Relaxed structures from a DFT study of these cases, among others:
- the reaction Ga(CH3)* + F* + CH4(g) → Ga(CH3)2* + HF(g) at a top Ga atom (originally bonded to 6 F) on GaF3(01-12) at its sixfold site
- the reaction Ga(CH3)2* + F* → Ga vacancy + GaF(CH3)2(g) at a top Ga atom (originally bonded to 6 F) on GaF3(01-12) at its sixfold site
- the reaction Ga* + 3 F* → Ga vacancy + GaF3(g) at a top Ga atom (originally bonded to 6 F) on GaF3(01-12) at its sixfold site
- the reaction Ga* + 3 F* + 2 CH4(g) → Ga vacancy + GaF(CH3)2(g) + 2 HF(g) at a top Ga atom (originally bonded to 6 F) on GaF3(01-12) at its sixfold site
- the vacancy left by removing a top Ga atom (originally bonded to 6 F) and 3 F on GaF3(01-12) at its sixfold site
- the etch reaction GaF3(s) + 2 CH4(g) → GaF(CH3)2(g) + 2 HF(g) of bulk GaF3 (R-3c)
- gaseous GaF(CH3)2
- the reaction Ga(CH3)* + F* + Al(CH3)3(g) → Ga(CH3)2* + AlF(CH3)2(g) at a top Ga atom (originally bonded to 6 F) on GaF3(01-12) at its sixfold site

They can include metastable forms and reference structures, such as a clean host or a free molecule. Learned potentials proposed many of the starting structures, and made any amorphous part.

A slab (C2F142Ga48H6), relaxed in r2SCAN+rVV10 with the first 56 atoms held:
198
Lattice="14.2072 0 0 0.9766 14.1736 0 0 0 30" pbc="T T F"
F 6.819 0.623 6
F 13.922 0.623 6
F 3.511 4.167 6.001
F 10.614 4.166 6
F 7.306 7.71 6
F 14.411 7.71 6
F 3.999 11.253 6
F 11.103 11.253 6
F 2.131 0.551 7.268
F 9.235 0.551 7.268
F 4.355 1.89 7.332
F 11.459 1.89 7.331
F 5.927 4.095 7.269
F 13.031 4.095 7.268
F 1.047 5.433 7.332
F 8.151 5.433 7.331
F 2.62 7.638 7.269
F 9.723 7.638 7.268
F 4.843 8.977 7.332
F 11.947 8.977 7.331
F 6.415 11.182 7.269
F 13.519 11.181 7.269
F 1.536 12.52 7.332
F 8.639 12.52 7.331
Ga 0.254 0.226 7.605
Ga 7.357 0.226 7.605
Ga 4.05 3.77 7.606
Ga 11.153 3.77 7.605
Ga 0.742 7.313 7.606
Ga 7.846 7.313 7.605
Ga 4.538 10.857 7.606
Ga 11.642 10.857 7.605
Ga 3.792 0.278 8.02
Ga 10.896 0.278 8.02
Ga 0.484 3.821 8.02
Ga 7.588 3.821 8.02
Ga 4.28 7.365 8.02
Ga 11.384 7.365 8.02
Ga 0.973 10.908 8.02
Ga 8.076 10.908 8.02
F 7.137 2.047 8.249
F 14.241 2.047 8.249
F 2.252 3.317 8.225
F 9.355 3.317 8.225
F 3.829 5.591 8.25
F 10.933 5.591 8.249
F 6.048 6.86 8.226
F 13.151 6.86 8.225
F 7.626 9.134 8.249
F 14.729 9.134 8.25
F 2.74 10.403 8.226
F 9.844 10.403 8.225
F 4.318 12.678 8.249
F 11.421 12.678 8.249
F 6.536 13.947 8.225
F 13.639 13.947 8.225
F 4.56 3.43 9.469
F 11.68 3.447 9.462
F 1.249 7.009 9.474
F 8.387 6.98 9.454
F 5.051 10.548 9.472
F 12.164 10.539 9.465
F 1.751 14.083 9.468
F 8.853 14.072 9.466
F 3.424 0.852 9.725
F 10.518 0.881 9.71
F 7.218 4.422 9.708
F 14.318 4.421 9.706
F 3.929 7.939 9.724
F 11.024 7.976 9.71
F 7.7 11.514 9.707
F 14.806 11.524 9.705
F 9.572 4.43 10.842
F 4.828 5.751 10.845
F 6.274 7.961 10.828
F 10.048 11.521 10.843
F 5.762 0.862 10.874
F 12.866 0.903 10.862
F 1.012 2.248 10.859
F 8.121 2.23 10.866
F 2.471 4.428 10.888
F 11.913 5.798 10.869
F 13.372 8.002 10.897
F 1.494 9.347 10.885
F 8.623 9.324 10.862
F 2.956 11.539 10.891
F 12.396 12.884 10.877
F 5.286 12.853 10.957
Ga 0.465 0.483 11.218
Ga 7.57 0.458 11.217
Ga 4.278 4.006 11.228
Ga 11.373 4.019 11.21
Ga 8.06 7.548 11.196
Ga 0.968 7.562 11.247
Ga 4.749 11.067 11.245
Ga 11.849 11.107 11.214
Ga 4.019 0.468 11.503
Ga 11.126 0.484 11.48
Ga 0.718 4.025 11.471
Ga 7.833 4.007 11.469
Ga 4.541 7.519 11.51
Ga 11.625 7.572 11.479
Ga 1.198 11.122 11.468
Ga 8.311 11.092 11.469
F 9.318 0.056 11.833
F 10.831 2.311 11.837
F 6.032 3.561 11.809
F 13.113 3.601 11.827
F 7.55 5.834 11.838
F 14.594 5.845 11.804
F 2.698 7.124 11.817
F 9.813 7.146 11.822
F 4.211 9.372 11.831
F 11.317 9.4 11.841
F 6.513 10.648 11.811
F 13.592 10.704 11.827
F 8.024 12.92 11.848
F 0.896 12.955 11.827
F 2.207 0.069 11.854
F 3.744 2.298 11.861
F 0.09 1.132 12.991
F 7.191 1.097 12.989
F 3.95 4.642 13.02
F 11.006 4.668 12.98
F 0.684 8.203 13.04
F 7.68 8.195 12.965
F 11.439 11.757 12.976
F 4.419 11.588 13.079
F 11.658 0.142 13.242
F 1.24 3.616 13.212
F 8.433 3.645 13.206
F 4.963 7.224 13.223
F 12.191 7.241 13.23
F 8.857 10.747 13.229
F 1.734 10.838 13.221
F 4.548 0.135 13.274
F 1.451 5.956 14.232
F 6.352 4.55 14.288
F 9.563 1.015 14.448
F 8.721 5.978 14.434
F 10.105 8.148 14.368
F 6.734 11.534 14.394
F 13.797 11.795 14.372
F 2.486 1.054 14.491
F 11.928 2.455 14.451
F 13.367 4.555 14.511
F 12.416 9.581 14.487
F 2.011 13.142 14.485
F 9.102 13.059 14.498
F 4.897 2.438 14.566
Ga 8.325 7.771 14.609
Ga 7.764 0.694 14.676
Ga 0.67 0.773 14.686
Ga 4.571 4.252 14.697
Ga 11.563 4.256 14.671
H 3.523 7.67 14.697
Ga 12.021 11.374 14.665
Ga 1.161 7.79 14.781
Ga 4.946 11.262 14.802
Ga 8.091 4.22 15.04
Ga 1.012 4.287 15.033
Ga 4.276 0.665 15.127
Ga 11.37 0.702 15.093
Ga 11.874 7.792 15.075
Ga 8.529 11.283 15.076
Ga 1.353 11.4 15.053
F 2.873 3.877 15.32
F 5.323 9.53 15.318
F 0.789 9.612 15.301
F 6.135 0.237 15.4
F 13.233 0.324 15.393
F 7.625 2.377 15.425
F 9.928 3.801 15.394
F 11.395 5.938 15.411
F 6.717 7.258 15.366
F 13.697 7.344 15.403
F 8.151 9.406 15.439
F 3.208 10.916 15.378
F 10.388 10.912 15.393
F 0.555 2.445 15.466
F 4.835 12.964 15.485
F 11.872 13.034 15.461
C 2.948 7.835 15.625
F 4.687 5.687 15.844
H 2.997 8.816 16.081
Ga 5.083 7.645 16.205
H 2.834 6.985 16.298
F 7.651 4.813 16.625
F 0.798 4.981 16.629
F 3.912 1.177 16.75
F 11.005 1.284 16.694
F 11.45 8.32 16.681
F 8.079 11.8 16.68
F 1.03 11.938 16.683
C 5.31 7.938 18.092
H 6.349 8.199 18.287
H 4.659 8.749 18.418
H 5.054 7.022 18.623

A slab (C2F142Ga48H6), relaxed in r2SCAN+rVV10 with the first 56 atoms held:
198
Lattice="14.2072 0 0 0.9766 14.1736 0 0 0 30" pbc="T T F"
F 6.819 0.623 6
F 13.922 0.623 6
F 3.511 4.167 6.001
F 10.614 4.166 6
F 7.306 7.71 6
F 14.411 7.71 6
F 3.999 11.253 6
F 11.103 11.253 6
F 2.131 0.551 7.268
F 9.235 0.551 7.268
F 4.355 1.89 7.332
F 11.459 1.89 7.331
F 5.927 4.095 7.269
F 13.031 4.095 7.268
F 1.047 5.433 7.332
F 8.151 5.433 7.331
F 2.62 7.638 7.269
F 9.723 7.638 7.268
F 4.843 8.977 7.332
F 11.947 8.977 7.331
F 6.415 11.182 7.269
F 13.519 11.181 7.269
F 1.536 12.52 7.332
F 8.639 12.52 7.331
Ga 0.254 0.226 7.605
Ga 7.357 0.226 7.605
Ga 4.05 3.77 7.606
Ga 11.153 3.77 7.605
Ga 0.742 7.313 7.606
Ga 7.846 7.313 7.605
Ga 4.538 10.857 7.606
Ga 11.642 10.857 7.605
Ga 3.792 0.278 8.02
Ga 10.896 0.278 8.02
Ga 0.484 3.821 8.02
Ga 7.588 3.821 8.02
Ga 4.28 7.365 8.02
Ga 11.384 7.365 8.02
Ga 0.973 10.908 8.02
Ga 8.076 10.908 8.02
F 7.137 2.047 8.249
F 14.241 2.047 8.249
F 2.252 3.317 8.225
F 9.355 3.317 8.225
F 3.829 5.591 8.25
F 10.933 5.591 8.249
F 6.048 6.86 8.226
F 13.151 6.86 8.225
F 7.626 9.134 8.249
F 14.729 9.134 8.25
F 2.74 10.403 8.226
F 9.844 10.403 8.225
F 4.318 12.678 8.249
F 11.421 12.678 8.249
F 6.536 13.947 8.225
F 13.639 13.947 8.225
F 4.55 3.438 9.472
F 11.669 3.449 9.472
F 1.271 7.004 9.456
F 8.35 7.023 9.5
F 5.052 10.546 9.485
F 12.171 10.535 9.465
F 1.751 14.071 9.47
F 8.867 14.067 9.453
F 3.391 0.894 9.697
F 10.529 0.872 9.715
F 7.207 4.447 9.69
F 14.295 4.385 9.708
F 3.936 7.98 9.717
F 11.023 7.96 9.718
F 7.705 11.503 9.711
F 14.822 11.516 9.713
F 5.767 0.887 10.815
F 8.119 2.242 10.835
F 2.446 4.402 10.845
F 4.815 5.78 10.775
F 10.065 11.524 10.841
F 12.875 0.885 10.885
F 1.007 2.226 10.873
F 9.563 4.429 10.863
F 11.912 5.79 10.882
F 6.275 7.988 10.923
F 13.367 7.998 10.877
F 1.515 9.335 10.861
F 8.611 9.32 10.939
F 2.968 11.511 10.895
F 5.286 12.874 10.9
F 12.405 12.875 10.879
Ga 0.473 0.46 11.222
Ga 7.573 0.475 11.192
Ga 4.26 4.034 11.236
Ga 11.371 4.014 11.226
Ga 0.964 7.562 11.214
Ga 11.862 11.096 11.216
Ga 8.064 7.553 11.295
Ga 4.763 11.075 11.259
Ga 4.023 0.491 11.432
Ga 7.805 4.017 11.434
Ga 11.13 0.472 11.49
Ga 0.717 4.005 11.482
Ga 4.532 7.521 11.487
Ga 11.628 7.561 11.494
Ga 1.214 11.099 11.481
Ga 8.322 11.114 11.472
F 14.6 5.841 11.728
F 2.231 0.062 11.84
F 9.315 0.068 11.834
F 10.83 2.301 11.833
F 6.009 3.578 11.781
F 7.518 5.832 11.833
F 2.708 7.129 11.819
F 11.329 9.392 11.848
F 6.519 10.682 11.832
F 13.613 10.684 11.825
F 0.926 12.931 11.848
F 8.016 12.948 11.816
F 3.752 2.301 11.868
F 13.113 3.601 11.854
F 9.822 7.135 11.856
F 4.255 9.354 11.895
F 3.866 4.735 12.941
F 0.115 1.096 13.009
F 7.184 1.122 12.959
F 11.005 4.658 12.997
F 0.669 8.208 12.995
F 4.435 11.714 13.044
F 11.509 11.739 12.988
F 7.68 8.123 13.126
F 4.654 0.173 13.19
F 1.245 3.576 13.227
F 8.299 3.649 13.191
F 5.028 6.97 13.187
F 12.205 7.229 13.248
F 1.77 10.774 13.228
F 8.908 10.805 13.2
F 11.657 0.11 13.251
F 0.994 5.868 14.131
F 6.801 11.794 14.341
F 11.774 2.408 14.422
F 6.038 4.496 14.381
F 8.344 5.981 14.444
F 10.086 8.044 14.438
F 9.215 13.106 14.394
F 2.529 0.809 14.476
F 9.567 1.068 14.47
Ga 4.365 5.663 14.517
F 12.427 9.521 14.505
F 13.875 11.591 14.46
Ga 7.79 0.708 14.632
F 1.934 13.054 14.555
Ga 0.689 0.696 14.688
Ga 11.471 4.208 14.711
F 13.304 4.3 14.736
Ga 1.179 7.624 14.671
Ga 5.05 11.214 14.715
Ga 12.066 11.324 14.679
F 2.951 7.239 14.76
Ga 8.308 7.828 14.843
F 5.479 9.536 14.872
Ga 4.338 0.487 15.003
Ga 7.804 4.235 14.959
Ga 8.561 11.392 15.033
Ga 11.36 0.674 15.111
Ga 1.083 4.232 15.071
Ga 11.88 7.761 15.111
Ga 1.478 11.234 15.099
F 3.009 4.51 15.201
F 9.752 3.91 15.34
F 8.106 9.593 15.339
F 6.187 0.16 15.353
F 13.243 0.392 15.428
F 7.516 2.381 15.373
F 11.411 5.912 15.422
F 1.27 9.329 15.36
F 10.418 10.923 15.377
F 3.331 10.964 15.391
F 0.824 2.356 15.495
F 13.728 7.424 15.477
F 11.954 13.002 15.454
F 4.892 12.953 15.558
F 4.375 1.964 15.896
F 5.173 6.386 15.881
F 7.884 7.396 16.54
F 8.21 12.001 16.633
F 10.987 1.24 16.72
F 7.549 4.646 16.711
F 0.835 4.86 16.68
F 11.438 8.29 16.716
F 1.027 11.681 16.724
H 10.296 5.769 17.518
Ga 7.859 6.074 18.077
H 5.433 6.684 18.136
C 9.738 5.885 18.445
C 6.136 6.328 18.885
H 10.119 6.77 18.955
H 9.913 5.012 19.075
H 5.778 5.376 19.28
H 6.198 7.042 19.706
